Relaxed surfaces of AgScSe2 (P-3m1)

Miller indices refer to the conventional cell with roughly a = 3.9 Å, c = 6.6 Å. A slab's termination, or an adsorbate's site, needn't be the most stable one. Unless it was free, the lattice is the bulk crystal's, which may come from another functional.

A (10-12) slab (14 Ag, 14 Sc and 28 Se atoms), relaxed in r2SCAN:
56
Lattice="3.8964 0 0 0 18.9177 0 0 0 29.7012" pbc="T T F"
Se 1.951 4.002 7.293
Se 1.951 13.424 7.303
Se 1.951 0.41 7.365
Se 1.951 9.829 7.38
Sc 0.003 2.191 7.773
Sc 0.003 11.614 7.782
Ag 1.951 6.328 8.346
Ag 1.951 15.74 8.38
Se 0.003 7.454 9.791
Se 0.003 16.929 9.768
Ag 1.951 3.861 9.895
Sc 1.951 9.295 9.945
Ag 1.951 13.286 9.91
Sc 1.951 18.775 9.923
Se 0.003 1.789 10.373
Se 0.003 11.23 10.385
Se 1.951 5.127 12.173
Se 1.951 14.599 12.159
Sc 0.003 16.446 12.433
Ag 1.951 2.215 12.485
Sc 0.003 6.971 12.452
Ag 1.951 11.662 12.496
Se 1.951 8.852 12.707
Se 1.951 18.323 12.689
Se 0.003 2.663 14.506
Se 0.003 12.139 14.492
Sc 1.951 4.545 14.815
Ag 0.003 9.285 14.807
Sc 1.951 14.024 14.799
Ag 0.003 18.743 14.807
Se 0.003 6.43 15.122
Se 0.003 15.906 15.109
Se 1.951 0.246 16.925
Se 1.951 9.717 16.907
Ag 1.951 6.907 17.119
Ag 1.951 16.354 17.129
Sc 0.003 2.123 17.182
Sc 0.003 11.598 17.162
Se 1.951 13.442 17.442
Se 1.951 3.97 17.456
Se 0.003 7.339 19.23
Se 0.003 16.78 19.242
Ag 1.951 5.283 19.705
Sc 1.951 9.274 19.669
Ag 1.951 14.708 19.719
Sc 1.951 18.712 19.691
Se 0.003 1.64 19.847
Se 0.003 11.115 19.824
Ag 1.951 2.829 21.235
Ag 1.951 12.241 21.268
Sc 0.003 6.955 21.832
Sc 0.003 16.379 21.842
Se 1.951 8.74 22.235
Se 1.951 18.159 22.249
Se 1.951 5.145 22.312
Se 1.951 14.567 22.322
